Relaxed structures from a DFT study of CoCp2 adsorbed on hydroxylated hexagonal La2O3(0001), with 10.0 OH per nm²

They can include metastable forms and reference structures, such as a clean host or a free molecule. Learned potentials proposed many of the starting structures, and made any amorphous part.

A slab (C10CoH22La36O60, net moment 1 μB), relaxed in r2SCAN+rVV10 with the first 45 atoms held:
129
Lattice="11.7859 0 0 -5.893 10.2069 0 0 0 33" pbc="T T F"
O 1.963 1.134 5
O 5.891 1.134 5
O 9.82 1.134 5
O -0.001 4.536 5
O 3.927 4.536 5
O 7.856 4.536 5
O -1.966 7.938 5
O 1.963 7.938 5
O 5.891 7.938 5
La -0.001 2.267 5.603
La 3.928 2.267 5.603
La 7.856 2.267 5.603
La -1.965 5.67 5.603
La 1.963 5.67 5.603
La 5.892 5.67 5.603
La -3.93 9.072 5.603
La -0.001 9.072 5.603
La 3.928 9.072 5.603
O 3.926 0 7.106
O 7.855 0 7.106
O 11.784 0 7.106
O 1.962 3.402 7.106
O 5.891 3.402 7.106
O 9.82 3.402 7.106
O -0.002 6.805 7.106
O 3.926 6.805 7.106
O 7.855 6.805 7.106
La 1.96 1.131 8.585
La 5.888 1.131 8.585
La 9.817 1.131 8.585
La -0.005 4.533 8.585
La 3.924 4.533 8.585
La 7.853 4.533 8.585
La -1.969 7.936 8.585
La 1.96 7.936 8.585
La 5.888 7.936 8.585
O -0.004 2.265 9.241
O 3.924 2.265 9.241
O 7.853 2.265 9.241
O -1.968 5.668 9.241
O 1.96 5.668 9.241
O 5.889 5.668 9.241
O -3.933 9.07 9.241
O -0.004 9.07 9.241
O 3.924 9.07 9.241
O 5.878 1.052 11.01
O 1.892 1.158 11.036
O 9.887 1.179 11.049
O 5.885 7.931 10.96
O 3.972 4.567 11.105
O 7.781 4.572 11.077
O -1.91 7.88 11.12
O 1.941 7.911 11.131
O -0.004 4.56 11.261
La 3.904 2.214 11.675
La 7.848 2.223 11.69
La 5.884 5.777 11.729
La -3.96 9.074 11.737
La 0.001 9.078 11.664
La 3.99 9.11 11.748
La 0.001 2.246 11.796
La -2.067 5.633 11.752
La 2.043 5.649 11.752
O 5.834 2.78 13.214
O 6.037 9.857 13.223
O 2.46 3.181 13.313
O -4.03 7.14 13.303
O 4.051 7.257 13.298
O 3.629 0.134 13.407
O 8.129 0.272 13.409
O 9.169 3.271 13.354
H 5.886 3.651 13.685
O 0.039 8.682 14.001
O 1.739 5.806 14.138
O -1.657 5.864 14.121
O 5.855 5.193 14.245
O -0.11 2.339 14.344
La 1.927 1.282 14.685
La 5.901 7.809 14.711
La 5.888 0.786 14.784
La 3.685 4.579 14.847
La 8.072 4.745 14.837
La 9.61 1.442 14.868
La -2 8.023 14.911
La 2.093 7.998 14.917
La 0.004 4.624 15.148
O 4.143 2.251 15.707
O 7.403 2.513 15.736
O 4.264 9.387 15.681
O -4.152 9.417 15.906
O 3.894 6.592 16.25
O -3.873 6.711 16.337
O 0.082 6.881 16.276
O 1.871 3.548 16.399
O -1.928 3.713 16.379
O 1.609 9.891 16.438
H 3.89 2.321 16.632
H 3.98 9.236 16.59
O -1.176 9.657 16.563
H 7.49 2.314 16.674
H -4.085 8.861 16.69
H -0.08 0.549 16.976
H 0.839 9.723 17.003
H -1.911 10.106 16.989
H -0.038 7.309 17.128
H 3.879 6.549 17.21
H 1.73 3.486 17.348
H 9.759 3.487 17.308
H 8.005 6.516 17.274
H 9.101 0.727 17.772
C -0.433 0.988 17.9
H 5.8 7.781 17.959
C 9.972 1.094 18.31
C 0.393 1.523 18.927
H 1.472 1.561 18.919
H 3.302 7.959 18.976
C 5.55 8.084 18.967
C 4.222 8.141 19.513
Co 5.182 10.019 19.541
C 9.968 1.593 19.627
H -4.228 8.441 19.891
C -0.451 1.815 20.026
C 6.485 8.405 19.994
H 9.1 1.735 20.252
C 4.334 8.615 20.833
H -0.134 2.177 20.993
C 5.734 8.804 21.123
H 3.518 8.826 21.507
H 6.135 9.163 22.059

A slab (C10CoH22La36O60, net moment 1 μB), relaxed in r2SCAN+rVV10 with the first 45 atoms held:
129
Lattice="11.7859 0 0 -5.893 10.2069 0 0 0 33" pbc="T T F"
O 1.963 1.134 5
O 5.891 1.134 5
O 9.82 1.134 5
O -0.001 4.536 5
O 3.927 4.536 5
O 7.856 4.536 5
O -1.966 7.938 5
O 1.963 7.938 5
O 5.891 7.938 5
La -0.001 2.267 5.603
La 3.928 2.267 5.603
La 7.856 2.267 5.603
La -1.965 5.67 5.603
La 1.963 5.67 5.603
La 5.892 5.67 5.603
La -3.93 9.072 5.603
La -0.001 9.072 5.603
La 3.928 9.072 5.603
O 3.926 0 7.106
O 7.855 0 7.106
O 11.784 0 7.106
O 1.962 3.402 7.106
O 5.891 3.402 7.106
O 9.82 3.402 7.106
O -0.002 6.805 7.106
O 3.926 6.805 7.106
O 7.855 6.805 7.106
La 1.96 1.131 8.585
La 5.888 1.131 8.585
La 9.817 1.131 8.585
La -0.005 4.533 8.585
La 3.924 4.533 8.585
La 7.853 4.533 8.585
La -1.969 7.936 8.585
La 1.96 7.936 8.585
La 5.888 7.936 8.585
O -0.004 2.265 9.241
O 3.924 2.265 9.241
O 7.853 2.265 9.241
O -1.968 5.668 9.241
O 1.96 5.668 9.241
O 5.889 5.668 9.241
O -3.933 9.07 9.241
O -0.004 9.07 9.241
O 3.924 9.07 9.241
O 5.879 1.052 11.009
O 1.892 1.158 11.036
O 9.888 1.179 11.049
O 5.885 7.931 10.96
O 3.972 4.567 11.105
O 7.781 4.572 11.078
O -1.909 7.88 11.12
O 1.942 7.911 11.131
O -0.003 4.56 11.261
La 3.905 2.214 11.675
La 7.849 2.222 11.69
La 5.884 5.777 11.729
La -3.959 9.074 11.737
La 0.001 9.078 11.664
La 3.99 9.11 11.748
La 0.002 2.246 11.796
La -2.066 5.633 11.752
La 2.043 5.649 11.753
O 5.835 2.779 13.214
O 6.038 9.859 13.222
O 2.462 3.18 13.314
O -4.029 7.139 13.304
O 4.051 7.258 13.298
O 3.63 0.132 13.407
O 8.131 0.271 13.41
O 9.169 3.27 13.355
H 5.887 3.649 13.684
O 0.041 8.681 14.001
O 1.742 5.805 14.14
O -1.656 5.863 14.122
O 5.855 5.192 14.244
O -0.109 2.341 14.344
La 1.927 1.281 14.685
La 5.902 7.808 14.712
La 5.89 0.785 14.784
La 3.686 4.577 14.848
La 8.073 4.744 14.837
La 9.613 1.442 14.868
La -1.999 8.022 14.91
La 2.096 7.997 14.917
La 0.005 4.624 15.151
O 4.144 2.249 15.707
O 7.404 2.512 15.736
O 4.269 9.389 15.683
O -4.151 9.416 15.906
O 3.899 6.593 16.248
O -3.871 6.71 16.337
O 0.083 6.881 16.277
O 1.872 3.545 16.399
O -1.928 3.71 16.381
O 1.61 9.888 16.439
H 3.892 2.317 16.632
H 3.988 9.235 16.593
O -1.175 9.656 16.562
H 7.492 2.316 16.675
H -4.084 8.859 16.689
H -0.07 0.55 16.994
H 0.84 9.722 17.004
H -1.91 10.104 16.989
H -0.038 7.312 17.128
H 3.892 6.549 17.208
H 1.73 3.471 17.347
H 9.758 3.497 17.313
H 8.01 6.514 17.274
H 9.1 0.731 17.758
C -0.433 0.991 17.913
H 5.819 7.772 17.994
C 9.965 1.092 18.311
H 3.28 7.98 18.905
C 0.375 1.507 18.957
H 1.454 1.535 18.972
C 5.531 8.075 18.992
C 4.177 8.157 19.482
C 9.935 1.615 19.619
Co 5.136 10.018 19.554
C -0.491 1.802 20.046
H -4.291 8.43 19.996
C 6.418 8.395 20.051
H 9.056 1.766 20.226
C 4.232 8.601 20.815
H -0.186 2.159 21.018
C 5.616 8.806 21.15
H 3.389 8.809 21.455
H 5.982 9.164 22.101

A slab (C10CoH22La36O60, net moment 1 μB), relaxed in r2SCAN+rVV10 with the first 45 atoms held:
129
Lattice="11.7859 0 0 -5.893 10.2069 0 0 0 33" pbc="T T F"
O 1.963 1.134 5
O 5.891 1.134 5
O 9.82 1.134 5
O -0.001 4.536 5
O 3.927 4.536 5
O 7.856 4.536 5
O -1.966 7.938 5
O 1.963 7.938 5
O 5.891 7.938 5
La -0.001 2.267 5.603
La 3.928 2.267 5.603
La 7.856 2.267 5.603
La -1.965 5.67 5.603
La 1.963 5.67 5.603
La 5.892 5.67 5.603
La -3.93 9.072 5.603
La -0.001 9.072 5.603
La 3.928 9.072 5.603
O 3.926 0 7.106
O 7.855 0 7.106
O 11.784 0 7.106
O 1.962 3.402 7.106
O 5.891 3.402 7.106
O 9.82 3.402 7.106
O -0.002 6.805 7.106
O 3.926 6.805 7.106
O 7.855 6.805 7.106
La 1.96 1.131 8.585
La 5.888 1.131 8.585
La 9.817 1.131 8.585
La -0.005 4.533 8.585
La 3.924 4.533 8.585
La 7.853 4.533 8.585
La -1.969 7.936 8.585
La 1.96 7.936 8.585
La 5.888 7.936 8.585
O -0.004 2.265 9.241
O 3.924 2.265 9.241
O 7.853 2.265 9.241
O -1.968 5.668 9.241
O 1.96 5.668 9.241
O 5.889 5.668 9.241
O -3.933 9.07 9.241
O -0.004 9.07 9.241
O 3.924 9.07 9.241
O 5.879 1.052 11.01
O 1.892 1.158 11.036
O 9.888 1.179 11.049
O 5.885 7.931 10.96
O 3.972 4.567 11.105
O 7.781 4.571 11.078
O -1.909 7.88 11.12
O 1.941 7.911 11.13
O -0.004 4.56 11.262
La 3.905 2.214 11.675
La 7.849 2.222 11.69
La 5.884 5.777 11.729
La -3.959 9.074 11.737
La 0.001 9.078 11.664
La 3.99 9.11 11.748
La 0.002 2.247 11.796
La -2.067 5.633 11.752
La 2.043 5.649 11.752
O 5.835 2.779 13.214
O 6.038 9.857 13.223
O 2.46 3.181 13.313
O -4.029 7.14 13.303
O 4.051 7.258 13.298
O 3.63 0.134 13.406
O 8.131 0.271 13.41
O 9.169 3.27 13.355
H 5.887 3.65 13.685
O 0.04 8.681 14.002
O 1.74 5.807 14.139
O -1.657 5.863 14.122
O 5.856 5.193 14.243
O -0.109 2.339 14.344
La 1.928 1.281 14.684
La 5.902 7.809 14.711
La 5.889 0.786 14.785
La 3.686 4.579 14.847
La 8.072 4.743 14.838
La 9.611 1.441 14.868
La -1.999 8.022 14.912
La 2.095 7.998 14.919
La 0.004 4.624 15.149
O 4.144 2.251 15.706
O 7.404 2.512 15.737
O 4.267 9.387 15.684
O -4.151 9.417 15.905
O 3.897 6.592 16.249
O -3.872 6.71 16.336
O 0.082 6.881 16.276
O 1.873 3.548 16.399
O -1.927 3.71 16.38
O 1.61 9.89 16.439
H 3.889 2.322 16.631
H 3.987 9.235 16.594
O -1.176 9.656 16.563
H 7.493 2.311 16.675
H -4.085 8.863 16.69
H -0.073 0.55 16.982
H 0.84 9.722 17.004
H -1.91 10.107 16.99
H -0.038 7.308 17.13
H 3.888 6.55 17.209
H 1.731 3.483 17.348
H 9.76 3.488 17.31
H 8.004 6.516 17.274
H 9.108 0.724 17.777
C -0.426 0.987 17.906
H 5.816 7.776 17.964
C 9.978 1.089 18.317
C 0.398 1.519 18.936
H 1.477 1.556 18.929
H 3.315 7.948 18.977
C 5.563 8.078 18.971
C 4.234 8.133 19.515
Co 5.187 10.013 19.546
C 9.973 1.587 19.635
H -4.217 8.444 19.898
C -0.447 1.807 20.036
C 6.495 8.403 19.999
H 9.104 1.726 20.26
C 4.342 8.603 20.836
H -0.13 2.166 21.003
C 5.74 8.8 21.128
H 3.525 8.81 21.51
H 6.139 9.16 22.064

A slab (C10CoH22La36O60, net moment 1 μB), relaxed in r2SCAN+rVV10 with the first 45 atoms held:
129
Lattice="11.7859 0 0 -5.893 10.2069 0 0 0 33" pbc="T T F"
O 1.963 1.134 5
O 5.891 1.134 5
O 9.82 1.134 5
O -0.001 4.536 5
O 3.927 4.536 5
O 7.856 4.536 5
O -1.966 7.938 5
O 1.963 7.938 5
O 5.891 7.938 5
La -0.001 2.267 5.603
La 3.928 2.267 5.603
La 7.856 2.267 5.603
La -1.965 5.67 5.603
La 1.963 5.67 5.603
La 5.892 5.67 5.603
La -3.93 9.072 5.603
La -0.001 9.072 5.603
La 3.928 9.072 5.603
O 3.926 0 7.106
O 7.855 0 7.106
O 11.784 0 7.106
O 1.962 3.402 7.106
O 5.891 3.402 7.106
O 9.82 3.402 7.106
O -0.002 6.805 7.106
O 3.926 6.805 7.106
O 7.855 6.805 7.106
La 1.96 1.131 8.585
La 5.888 1.131 8.585
La 9.817 1.131 8.585
La -0.005 4.533 8.585
La 3.924 4.533 8.585
La 7.853 4.533 8.585
La -1.969 7.936 8.585
La 1.96 7.936 8.585
La 5.888 7.936 8.585
O -0.004 2.265 9.241
O 3.924 2.265 9.241
O 7.853 2.265 9.241
O -1.968 5.668 9.241
O 1.96 5.668 9.241
O 5.889 5.668 9.241
O -3.933 9.07 9.241
O -0.004 9.07 9.241
O 3.924 9.07 9.241
O 5.879 1.051 11.01
O 1.893 1.159 11.036
O 9.888 1.179 11.049
O 5.885 7.931 10.96
O 3.973 4.568 11.105
O 7.782 4.571 11.078
O -1.91 7.88 11.12
O 1.942 7.91 11.131
O -0.004 4.56 11.261
La 3.906 2.215 11.675
La 7.849 2.222 11.69
La 5.885 5.777 11.729
La -3.959 9.075 11.737
La 0.001 9.078 11.664
La 3.99 9.11 11.748
La 0.001 2.246 11.797
La -2.067 5.633 11.753
La 2.043 5.648 11.753
O 5.838 2.779 13.214
O 6.037 9.859 13.221
O 2.464 3.183 13.313
O -4.029 7.141 13.302
O 4.052 7.257 13.299
O 3.631 0.135 13.406
O 8.132 0.27 13.41
O 9.17 3.269 13.355
H 5.887 3.65 13.684
O 0.04 8.682 14.002
O 1.74 5.808 14.139
O -1.658 5.863 14.123
O 5.857 5.193 14.244
O -0.107 2.342 14.344
La 1.931 1.285 14.684
La 5.904 7.81 14.711
La 5.89 0.786 14.784
La 3.686 4.582 14.847
La 8.072 4.741 14.839
La 9.614 1.44 14.867
La -2 8.022 14.911
La 2.095 8 14.918
La 0.004 4.626 15.152
O 4.147 2.253 15.705
O 7.406 2.51 15.738
O 4.269 9.389 15.685
O -4.149 9.418 15.902
O 3.897 6.595 16.25
O -3.872 6.708 16.333
O 0.081 6.883 16.277
O 1.876 3.552 16.398
O -1.925 3.706 16.382
O 1.613 9.892 16.439
H 3.898 2.322 16.632
H 3.986 9.236 16.594
O -1.175 9.657 16.563
H 7.496 2.303 16.674
H -4.086 8.877 16.696
H -0.068 0.554 16.968
H 0.845 9.725 17.007
H -1.909 10.107 16.989
H -0.04 7.315 17.128
H 3.882 6.555 17.21
H 1.733 3.483 17.346
H 9.76 3.489 17.313
H 7.997 6.521 17.273
H 9.129 0.714 17.806
C -0.405 0.985 17.901
H 5.819 7.765 17.931
C 10.006 1.076 18.337
C 0.434 1.514 18.919
H 1.513 1.557 18.894
C 5.605 8.066 18.947
H 3.36 7.927 19.04
C 4.298 8.115 19.542
Co 5.246 9.999 19.539
C 10.021 1.566 19.657
H -4.142 8.435 19.796
C 6.575 8.391 19.939
C -0.393 1.789 20.036
H 9.163 1.697 20.299
C 4.456 8.586 20.858
H -0.061 2.145 21
C 5.864 8.784 21.096
H 3.665 8.789 21.564
H 6.297 9.144 22.017
